Crystal record: ZrRh4Au4 (I4/mmm)

ZrRh4Au4 was derived from ZrPd4Au4 (I4/mmm; itself a constructed crystal) by replacing Pd by Rh.

Method
r2SCAN: meta-GGA DFT (VASP), gave the structure
PBEsol: plane-wave DFT (VASP), relaxed for itself
PET-OMat-S: machine-learned potential, relaxed for itself

Computing times, on virtual CPUs of a shared Intel Xeon server
Method | k-points | One run
r2SCAN (VASP) | 9×9×9 | not given
r2SCAN (GPAW) | 9×9×9 | 5.8 min on 8 CPUs
PBEsol (VASP) | 9×9×9 | not given
PET-OMat-S | n/a | under 1 s on 1 CPU
One run is the wall time to compute the 9-atom cell from scratch, at fixed geometry with those k-points, plus any analysis of its bands, orbitals and charges, which differs between methods.

The density of states is a broadened average over interpolated bands, and can be 20% or more from the value at the Fermi level itself.

Structure
Tetragonal, I4/mmm (No. 139), with a = 8.457 Å, c = 4.027 Å
Zr 2a (0, 0, 0)
Rh 8i (0, 0.338, 0)
Au 8h (0.332, 0.332, 0)

Properties
Formation energy (eV/atom): r2SCAN gives −0.207, PBEsol gives −0.196, PET-OMat-S gives −0.204
Volume per atom (Å³): r2SCAN gives 16.00, PBEsol gives 15.60, PET-OMat-S gives 16.32
Bulk modulus (GPa): PET-OMat-S gives 183
Density of states at E_F (states/eV per atom): r2SCAN gives 0.91, PBEsol gives 1.02

It has no band gap in r2SCAN, and the states at the Fermi level are mainly Rh d.

Stability
At 0 K, PET-OMat-S finds no imaginary vibration in a supercell of 72 atoms.